Relaxed structures: HgAl2Po4

In HgAl2Po4, one Po atom in 20 was replaced by Br or Te. All runs used one cell of 35 atoms, in which the atoms and the lattice relaxed.

HgAl2Po4 (I-4), relaxed in r2SCAN:
{"group": "I-4", "cell": {"a": 6.403, "c": 12.251}, "sites": [["Al", "2b", 0, 0, 0.5], ["Al", "2d", 0, 0.5, 0.75], ["Hg", "2a", 0, 0, 0], ["Po", "8g", 0.2221, 0.25, 0.3602]]}

Br substituting for Po in HgAl2Po4 (I-4), 1 in 20, relaxed in r2SCAN:
35
Lattice="9.73 3.2327 6.0571 -9.7299 -3.2059 6.0432 3.2531 -9.701 -6.0709" pbc="T T T"
Al 0.033 -9.674 -3.022
Po 1.792 -4.73 -1.784
Po 4.739 -8.146 -1.575
Hg 0.007 -6.417 -0.095
Hg -6.437 -12.85 0.009
Al -3.202 -9.73 -0.027
Al 3.145 -9.668 0.019
Al 3.235 -3.18 -0.024
Hg 6.553 -6.41 0.058
Po -1.637 -11.142 1.703
Po 1.608 -8.208 1.713
Po -1.595 -4.662 1.689
Po 4.825 -4.632 1.676
Po 11.372 -4.647 1.736
Po 1.63 -1.79 1.71
Po -4.765 -8.341 1.781
Al -3.208 -6.43 3.027
Al 3.245 -6.427 3.008
Al 3.213 -0.007 3.048
Po 5.052 -8.038 4.297
Po 7.937 -4.865 4.335
Po -5.074 -4.838 4.26
Po 5.118 -1.513 4.331
Po -1.414 -8.008 4.363
Po 1.446 -4.825 4.352
Po -1.452 -1.602 4.38
Po 7.932 1.688 4.371
Hg 3.655 -3.543 5.782
Hg -3.325 -3.227 6.014
Al 0.033 -6.433 6.083
Al 6.538 0.054 6.087
Br 1.151 -1.629 7.566
Po -1.632 -4.987 7.722
Po 4.924 1.461 7.787
Al -0.122 -3.199 9.108

Br substituting for Po in HgAl2Po4 (I-4), 1 in 20, relaxed in PBEsol:
35
Lattice="9.5421 3.1772 6.0322 -9.5388 -3.1613 6.0189 3.1716 -9.4949 -6.037" pbc="T T T"
Al 0.016 -9.464 -3.002
Po 1.789 -4.698 -1.788
Po 4.59 -7.899 -1.602
Hg 0.016 -6.299 -0.07
Hg -6.325 -12.606 0.008
Al -3.152 -9.525 -0.019
Al 3.074 -9.482 0.023
Al 3.172 -3.107 -0.016
Hg 6.408 -6.279 0.059
Po -1.56 -10.883 1.729
Po -1.511 -4.545 1.722
Po 4.785 -4.496 1.71
Po 1.537 -1.781 1.739
Po 7.862 -1.781 1.705
Po -4.753 -8.204 1.806
Po 1.517 -8.083 1.752
Po 11.199 -4.502 1.76
Al -3.161 -6.304 3.022
Al 3.177 -6.291 3.005
Al 3.151 0.008 3.025
Po -5.013 -4.681 4.228
Po -1.369 -7.917 4.321
Po 4.979 -7.924 4.265
Po 1.362 -4.673 4.306
Po 7.738 -4.684 4.302
Po -1.391 -1.632 4.321
Po 5.049 -1.516 4.295
Po 7.746 1.724 4.318
Hg 3.551 -3.471 5.772
Hg -3.246 -3.164 5.991
Al 0.02 -6.314 6.058
Al 6.418 0.069 6.07
Br 1.178 -1.64 7.529
Po 4.777 1.412 7.789
Al -0.129 -3.164 9.078

Te substituting for Po in HgAl2Po4 (I-4), 1 in 20, relaxed in r2SCAN:
35
Lattice="9.6027 3.2107 6.1212 -9.598 -3.2014 6.1093 3.1889 -9.596 -6.1212" pbc="T T T"
Al -0.001 -9.599 -3.06
Po 4.611 -8.009 -1.683
Po 1.778 -4.78 -1.732
Al -3.215 -9.598 -0.014
Hg 0.009 -6.398 -0.022
Hg 6.4 -6.391 0.006
Al 3.196 -3.186 -0.009
Po -1.614 -11.013 1.707
Po -4.81 -8.176 1.713
Po 1.601 -8.171 1.714
Po -1.589 -4.623 1.704
Po 4.797 -4.604 1.707
Po 11.198 -4.605 1.715
Po 1.597 -1.775 1.714
Po 7.996 -1.761 1.72
Al -3.203 -6.389 3.052
Al 3.201 -6.386 3.056
Al 3.196 0.005 3.066
Po -1.424 -7.99 4.399
Po 4.983 -7.996 4.385
Po -4.994 -4.784 4.38
Po 1.424 -4.784 4.412
Po 7.818 -4.785 4.401
Po -1.414 -1.602 4.416
Po 4.975 -1.593 4.421
Po 7.828 1.626 4.397
Hg 3.201 -9.578 6.105
Al -0.006 -6.388 6.115
Hg -3.216 -3.206 6.104
Hg 3.197 -3.179 6.134
Al 0.013 -0.025 6.15
Al 6.416 0.015 6.114
Te 1.52 -1.482 7.768
Po 4.815 1.425 7.835
Al 0.008 -3.168 9.148

Te substituting for Po in HgAl2Po4 (I-4), 1 in 20, relaxed in PBEsol:
35
Lattice="9.4489 3.1568 6.0714 -9.4427 -3.1477 6.0569 3.1363 -9.4339 -6.0696" pbc="T T T"
Al -0.001 -9.439 -3.036
Po 4.504 -7.821 -1.696
Po 1.782 -4.753 -1.742
Al -3.163 -9.438 -0.016
Hg 0.007 -6.291 -0.021
Hg 6.297 -6.284 0.007
Al 3.146 -3.131 -0.008
Po -1.536 -10.793 1.717
Po -4.785 -8.07 1.722
Po 1.522 -8.064 1.725
Po -1.509 -4.51 1.716
Po 4.774 -4.493 1.721
Po 11.072 -4.493 1.729
Po 1.518 -1.778 1.725
Po 7.814 -1.763 1.728
Al -3.152 -6.282 3.024
Al 3.152 -6.279 3.035
Al 3.146 0.003 3.039
Po -1.369 -7.908 4.335
Po 4.942 -7.916 4.323
Po -4.949 -4.651 4.312
Po 7.661 -4.653 4.339
Po 1.368 -4.65 4.348
Po 7.669 1.65 4.337
Po -1.356 -1.631 4.353
Po 4.925 -1.619 4.362
Hg 3.151 -9.416 6.054
Al -0.005 -6.281 6.063
Hg -3.167 -3.152 6.051
Hg 3.135 -3.12 6.091
Al 0.015 -0.027 6.097
Al 6.314 0.015 6.064
Te 1.552 -1.418 7.739
Po 4.686 1.368 7.796
Al 0.008 -3.115 9.07
